Relaxed structures: P-4m2 AlInAs2(100) [zincblende (110)] on I-42d CuGaS2(110)

3 cells of AlInAs2(100) on 2 of CuGaS2(110), with [011] along [1-10]; the film is strained by +4.2% and +2.8% in the plane and −2.1% along its normal. The learned potential PET-MAD placed the film on the substrate, for up to three pairs of terminations. DFT then relaxed up to 6 Å on each side of the interface, with the rest of the substrate held and the rest of the film rigid, and the same atoms of each slab alone.

The interface (18 Al, 36 As, 24 Cu, 24 Ga, 18 In and 48 S atoms), relaxed in r2SCAN+rVV10:
168
Lattice="4.3727 6.0972 0 -8.5019 6.0972 0 0 0 60.48" pbc="T T F"
S -3.189 2.337 7.589
S -5.254 8.434 7.589
S -7.486 5.406 7.914
S -1.048 5.406 7.914
Cu -1.369 3.237 8.443
Ga -5.573 6.471 8.434
Ga 0.864 6.471 8.434
Cu -3.434 9.334 8.443
Cu -6.149 8.968 9.611
Cu 0.289 8.968 9.611
S 0.088 2.283 9.822
S -4.242 5.25 9.789
S 2.195 5.25 9.789
Ga -2.126 6.092 9.786
Ga 4.312 6.092 9.786
S -1.976 8.38 9.822
S -3.174 2.287 11.655
Ga -1.013 3.061 11.665
S -7.455 5.346 11.673
S -1.018 5.346 11.673
Cu -5.294 6.093 11.651
Cu 1.143 6.093 11.651
S -5.239 8.384 11.655
Ga -3.078 9.158 11.665
Cu 0 0 13.541
S 0.029 2.285 13.543
Ga -4.251 3.049 13.541
Ga 2.186 3.049 13.541
S -4.22 5.337 13.54
S 2.218 5.337 13.54
Cu -2.065 6.097 13.541
S -2.035 8.382 13.543
S -3.187 2.288 15.419
Cu -1.032 3.049 15.417
S -1.003 5.334 15.415
Ga -5.283 6.097 15.417
Ga 1.154 6.097 15.417
S -5.252 8.385 15.419
Cu -3.097 9.146 15.417
S -3.067 11.431 15.415
Ga 0 0 17.293
S 0.031 2.288 17.291
Cu -4.251 3.049 17.293
Cu 2.186 3.049 17.293
S -4.221 5.334 17.295
S 2.216 5.334 17.295
Ga -2.065 6.097 17.293
S -2.033 8.385 17.291
Ga -1.032 3.049 19.169
S -7.438 5.337 19.171
S -1.001 5.337 19.171
Cu -5.283 6.097 19.169
Cu 1.154 6.097 19.169
S -5.254 8.382 19.167
S 1.183 8.382 19.167
Ga -3.097 9.146 19.169
Cu 0 0 21.045
S 0.029 2.285 21.046
Ga -4.251 3.049 21.045
Ga 2.186 3.049 21.045
S -4.22 5.337 21.043
S 2.218 5.337 21.043
Cu -2.065 6.097 21.045
S -2.035 8.382 21.046
S -3.187 2.288 22.922
Cu -1.032 3.049 22.92
S -1.003 5.334 22.919
Ga -5.283 6.097 22.92
Ga 1.154 6.097 22.92
S -5.252 8.385 22.922
Cu -3.097 9.146 22.92
S -3.067 11.431 22.919
Ga 0.005 0.029 24.779
S -0.011 2.318 24.804
Cu 2.142 3.078 24.761
S -4.19 5.303 24.786
S 2.221 5.352 24.819
Ga -2.051 6.117 24.801
S -2.081 8.394 24.827
Cu 0.077 9.126 24.779
Ga -1.192 3.086 26.629
S -7.333 5.321 26.592
S -5.287 8.284 26.565
S -0.996 5.375 26.69
Cu -5.159 6.026 26.733
S 1.054 8.38 26.702
Ga -3.157 9.127 26.733
Cu 1.199 6.089 26.768
Cu -0.174 0.23 28.025
Ga -6.499 8.858 28.385
S -0.237 2.366 28.547
S 2.441 5.049 28.464
Cu -1.927 6.314 28.581
Ga -4.163 3.096 28.725
S -4.082 5.433 28.68
S -2.183 8.598 28.701
As -0.314 6.009 30.403
Al 1.85 5.1 30.609
As -6.094 8.01 30.612
Al -4.85 5.857 30.78
Al 0.562 8.255 30.956
In -3.668 9.067 31.502
As -1.179 9.821 31.892
In 0.348 1.423 32.338
As 3.536 5.101 32.393
As -1.96 2.718 32.503
In -1.278 5.276 32.64
As -3.439 6.701 32.594
As -5.283 3.924 34.371
Al 2.352 4.421 34.493
As 0.397 5.954 34.544
Al -4.798 6.414 34.544
As -6.726 8.032 34.501
Al 1.056 8.398 34.5
In 0.177 1.316 36.517
As -2.029 2.825 36.517
In -1.199 5.381 36.517
As -3.405 6.89 36.517
In -2.576 9.446 36.517
As -4.781 10.955 36.517
As -5.348 3.924 38.544
Al 2.368 4.372 38.545
As 0.401 5.956 38.544
Al -4.757 6.405 38.545
As -6.725 7.988 38.544
Al 0.992 8.437 38.545
In 0.177 1.316 40.572
As -2.029 2.825 40.572
In -1.199 5.381 40.572
As -3.405 6.89 40.572
In -2.576 9.446 40.572
As -4.781 10.955 40.572
As -5.348 3.924 42.598
Al 2.368 4.372 42.6
As 0.401 5.956 42.598
Al -4.757 6.405 42.6
As -6.725 7.988 42.598
Al 0.992 8.437 42.6
In 0.177 1.316 44.626
As -2.029 2.825 44.626
In -1.199 5.381 44.626
As -3.405 6.89 44.626
In -2.576 9.446 44.626
As -4.781 10.955 44.626
As -5.348 3.924 46.653
Al 2.368 4.372 46.654
As 0.401 5.956 46.653
Al -4.757 6.405 46.654
As -6.725 7.988 46.653
Al 0.992 8.437 46.654
In 0.171 1.306 48.657
As -2.052 2.808 48.688
In -1.206 5.371 48.657
As -3.428 6.873 48.688
In -2.582 9.436 48.657
As -4.805 10.937 48.688
As -5.347 3.921 50.732
As 0.402 5.953 50.732
As -6.723 7.985 50.732
Al 2.365 4.366 50.769
Al -4.76 6.398 50.769
Al 0.989 8.431 50.769
In -0.23 1.156 52.238
In -1.606 5.221 52.238
In -2.982 9.286 52.238
As -2.187 2.754 52.877
As -3.563 6.819 52.877
As -4.939 10.884 52.877

The strained slab of P-4m2 AlInAs2(100) [zincblende (110)] alone (18 Al, 36 As and 18 In atoms), relaxed in r2SCAN+rVV10:
72
Lattice="4.3727 6.0972 0 -8.5019 6.0972 0 0 0 35.84" pbc="T T F"
As 0.252 5.954 6.565
As -6.873 7.987 6.566
As -1.124 10.019 6.566
Al 1.945 4.268 7.293
Al -5.18 6.3 7.293
Al 0.569 8.332 7.293
In 0.162 1.35 8.721
In -1.215 5.415 8.72
In -2.591 9.48 8.721
As -2.034 2.861 8.865
As -3.41 6.926 8.864
As -4.787 10.991 8.865
As -5.417 3.942 10.833
As 0.332 5.975 10.833
As -6.793 8.007 10.833
Al 2.323 4.397 10.883
Al -4.803 6.429 10.882
Al 0.947 8.462 10.882
In 0.139 1.341 12.892
As -2.067 2.85 12.892
In -1.237 5.405 12.892
As -3.443 6.915 12.892
In -2.614 9.47 12.892
As -4.82 10.979 12.892
As -5.387 3.948 14.919
Al 2.33 4.397 14.92
As 0.363 5.98 14.919
Al -4.796 6.429 14.92
As -6.763 8.013 14.919
Al 0.953 8.461 14.92
In 0.139 1.341 16.947
As -2.067 2.85 16.947
In -1.237 5.405 16.947
As -3.443 6.915 16.947
In -2.614 9.47 16.947
As -4.82 10.979 16.947
As -5.387 3.948 18.973
Al 2.33 4.397 18.974
As 0.363 5.98 18.973
Al -4.796 6.429 18.974
As -6.763 8.013 18.973
Al 0.953 8.461 18.974
In 0.139 1.341 21.001
As -2.067 2.85 21.001
In -1.237 5.405 21.001
As -3.443 6.915 21.001
In -2.614 9.47 21.001
As -4.82 10.979 21.001
As -5.387 3.948 23.028
Al 2.33 4.397 23.029
As 0.363 5.98 23.028
Al -4.796 6.429 23.029
As -6.763 8.013 23.028
Al 0.953 8.461 23.029
In 0.132 1.33 25.032
In -1.244 5.395 25.032
In -2.621 9.46 25.032
As -2.09 2.832 25.063
As -3.467 6.897 25.063
As -4.843 10.962 25.063
As -5.385 3.945 27.107
Al 2.327 4.39 27.143
As 0.364 5.977 27.107
Al -4.798 6.422 27.143
As -6.762 8.01 27.107
Al 0.951 8.455 27.143
In -0.268 1.18 28.613
In -1.644 5.245 28.613
In -3.021 9.31 28.613
As -2.225 2.778 29.252
As -3.601 6.843 29.252
As -4.978 10.908 29.252

The interface (18 Al, 36 As, 24 Cu, 24 Ga, 18 In and 48 S atoms), relaxed in r2SCAN+rVV10:
168
Lattice="4.3727 6.0972 0 -8.5019 6.0972 0 0 0 60.48" pbc="T T F"
S -3.189 2.337 7.477
S -5.254 8.434 7.477
S -7.486 5.406 7.802
S -1.048 5.406 7.802
Cu -1.369 3.237 8.331
Ga -5.573 6.471 8.322
Ga 0.864 6.471 8.322
Cu -3.434 9.334 8.331
Cu -6.149 8.968 9.499
Cu 0.289 8.968 9.499
S 0.088 2.283 9.71
S -4.242 5.25 9.677
S 2.195 5.25 9.677
Ga -2.126 6.092 9.674
Ga 4.312 6.092 9.674
S -1.976 8.38 9.71
S -3.174 2.287 11.543
Cu -5.294 6.093 11.539
Cu 1.143 6.093 11.539
S -5.239 8.384 11.543
Ga -1.013 3.061 11.553
S -7.455 5.346 11.561
S -1.018 5.346 11.561
Ga -3.078 9.158 11.553
Cu 0 0 13.429
S 0.029 2.285 13.431
Ga -4.251 3.049 13.429
Ga 2.186 3.049 13.429
S -4.22 5.337 13.428
S 2.218 5.337 13.428
Cu -2.065 6.097 13.429
S -2.035 8.382 13.431
S -3.187 2.288 15.307
Cu -1.032 3.049 15.305
S -1.003 5.334 15.304
Ga -5.283 6.097 15.305
Ga 1.154 6.097 15.305
S -5.252 8.385 15.307
Cu -3.097 9.146 15.305
S -3.067 11.431 15.304
Ga 0 0 17.181
S 0.031 2.288 17.179
Cu -4.251 3.049 17.181
Cu 2.186 3.049 17.181
S -4.221 5.334 17.183
S 2.216 5.334 17.183
Ga -2.065 6.097 17.181
S -2.033 8.385 17.179
Ga -1.032 3.049 19.057
S -7.438 5.337 19.058
S -1.001 5.337 19.058
Cu -5.283 6.097 19.057
Cu 1.154 6.097 19.057
S -5.254 8.382 19.055
S 1.183 8.382 19.055
Ga -3.097 9.146 19.057
Cu 0 0 20.933
S 0.029 2.285 20.934
Ga -4.251 3.049 20.933
Ga 2.186 3.049 20.933
S -4.22 5.337 20.931
S 2.218 5.337 20.931
Cu -2.065 6.097 20.933
S -2.035 8.382 20.934
S -3.187 2.288 22.81
Cu -1.032 3.049 22.808
S -1.003 5.334 22.807
Ga -5.283 6.097 22.808
Ga 1.154 6.097 22.808
S -5.252 8.385 22.81
Cu -3.097 9.146 22.808
S -3.067 11.431 22.807
Ga -0.017 0.06 24.642
S -1.991 8.371 24.606
Cu 2.128 3.047 24.669
S -4.195 5.32 24.695
S 2.218 5.334 24.686
Ga -2.052 6.091 24.672
S -0.04 2.336 24.762
Cu -4.203 3.027 24.765
Ga -3.229 9.2 26.328
S -7.335 5.361 26.396
S -0.968 5.329 26.567
Cu 1.204 6.051 26.612
S -5.339 8.376 26.573
Ga -1.107 3.042 26.7
Cu -5.109 6.083 26.674
S 1.145 8.326 26.703
Cu -2.527 6.25 27.879
Cu -8.446 6.096 28.177
S -2.259 8.47 28.193
S 2.324 5.302 28.451
S 0.164 2.285 28.566
S -4.304 5.214 28.632
Ga -0.073 9.051 28.558
Ga -5.947 9.132 28.705
In -6.887 5.742 30.151
In -2.803 6.772 30.548
In 1.875 6.439 30.678
As -0.287 7.902 30.706
As -5.154 7.969 30.715
As -0.315 1.821 30.845
Al -0.556 3.598 32.532
As -2.7 4.878 32.45
As 1.673 4.756 32.634
Al -4.745 9.461 32.616
Al -0.384 9.486 32.618
As -2.547 10.709 32.577
As -0.517 2.006 34.495
In -6.905 6.426 34.505
In -2.611 6.477 34.569
In 1.713 6.503 34.606
As -4.763 8.024 34.614
As -0.429 8.046 34.614
Al -0.51 3.414 36.594
As -2.641 4.77 36.593
As 1.65 4.77 36.593
Al -4.721 9.512 36.594
Al -0.429 9.512 36.594
As -2.56 10.867 36.593
As -0.536 1.978 38.62
In -6.901 6.47 38.621
In -2.61 6.47 38.621
In 1.682 6.47 38.621
As -4.747 8.075 38.62
As -0.455 8.075 38.62
Al -0.51 3.414 40.649
As -2.641 4.77 40.647
As 1.65 4.77 40.647
Al -4.721 9.512 40.649
Al -0.429 9.512 40.649
As -2.56 10.867 40.647
As -0.536 1.978 42.675
In -6.901 6.47 42.675
In -2.61 6.47 42.675
In 1.682 6.47 42.675
As -4.747 8.075 42.675
As -0.455 8.075 42.675
Al -0.51 3.414 44.703
As -2.641 4.77 44.702
As 1.65 4.77 44.702
Al -4.721 9.512 44.703
Al -0.429 9.512 44.703
As -2.56 10.867 44.702
As -0.536 1.978 46.73
In -6.901 6.47 46.73
In -2.61 6.47 46.73
In 1.682 6.47 46.73
As -4.747 8.075 46.73
As -0.455 8.075 46.73
Al -0.514 3.427 48.737
Al -4.724 9.524 48.737
Al -0.433 9.524 48.737
As -2.648 4.792 48.779
As 1.644 4.792 48.779
As -2.567 10.89 48.779
As -0.53 1.948 50.746
As -4.74 8.045 50.746
As -0.449 8.045 50.746
In -6.895 6.447 50.885
In -2.604 6.447 50.885
In 1.688 6.447 50.885
Al -4.805 3.798 52.336
Al -0.514 3.798 52.336
Al -4.724 9.895 52.336
As -2.651 4.872 53.032
As 1.641 4.872 53.032
As -2.57 10.969 53.032

The strained slab of P-4m2 AlInAs2(100) [zincblende (110)] alone (18 Al, 36 As and 18 In atoms), relaxed in r2SCAN+rVV10:
72
Lattice="4.3727 6.0972 0 -8.5019 6.0972 0 0 0 35.84" pbc="T T F"
As -0.548 2.138 6.592
As -4.759 8.236 6.592
As -0.467 8.236 6.592
In -6.907 6.893 7.22
In -2.616 6.893 7.221
In 1.676 6.893 7.22
Al -0.53 3.396 8.704
As -2.665 4.757 8.725
As 1.627 4.757 8.725
Al -4.741 9.493 8.704
Al -0.449 9.493 8.704
As -2.584 10.854 8.725
As -0.546 1.99 10.781
In -6.914 6.464 10.793
In -2.623 6.464 10.793
In 1.669 6.464 10.793
As -4.757 8.088 10.781
As -0.465 8.088 10.781
Al -0.53 3.407 12.814
As -2.661 4.763 12.813
As 1.631 4.763 12.813
Al -4.74 9.504 12.814
Al -0.448 9.504 12.814
As -2.58 10.86 12.813
As -0.556 1.97 14.841
In -6.921 6.462 14.841
In -2.629 6.462 14.841
In 1.662 6.462 14.841
As -4.766 8.068 14.841
As -0.475 8.068 14.841
Al -0.53 3.407 16.869
As -2.661 4.763 16.867
As 1.631 4.763 16.867
Al -4.74 9.504 16.869
Al -0.448 9.504 16.869
As -2.58 10.86 16.867
As -0.556 1.97 18.895
In -6.921 6.462 18.895
In -2.629 6.462 18.895
In 1.662 6.462 18.895
As -4.766 8.068 18.895
As -0.475 8.068 18.895
Al -0.53 3.407 20.923
As -2.661 4.763 20.922
As 1.631 4.763 20.922
Al -4.74 9.504 20.923
Al -0.448 9.504 20.923
As -2.58 10.86 20.922
As -0.556 1.97 22.95
In -6.921 6.462 22.95
In -2.629 6.462 22.95
In 1.662 6.462 22.95
As -4.766 8.068 22.95
As -0.475 8.068 22.95
Al -0.533 3.42 24.957
As -2.667 4.785 24.999
As 1.624 4.785 24.999
Al -4.744 9.517 24.957
Al -0.452 9.517 24.957
As -2.586 10.882 24.999
As -0.55 1.94 26.966
As -4.76 8.037 26.966
As -0.468 8.037 26.966
In -6.915 6.44 27.105
In -2.623 6.44 27.105
In 1.668 6.44 27.105
Al -4.825 3.791 28.557
Al -0.533 3.791 28.557
Al -4.744 9.888 28.557
As -2.67 4.864 29.252
As 1.621 4.864 29.252
As -2.589 10.961 29.252
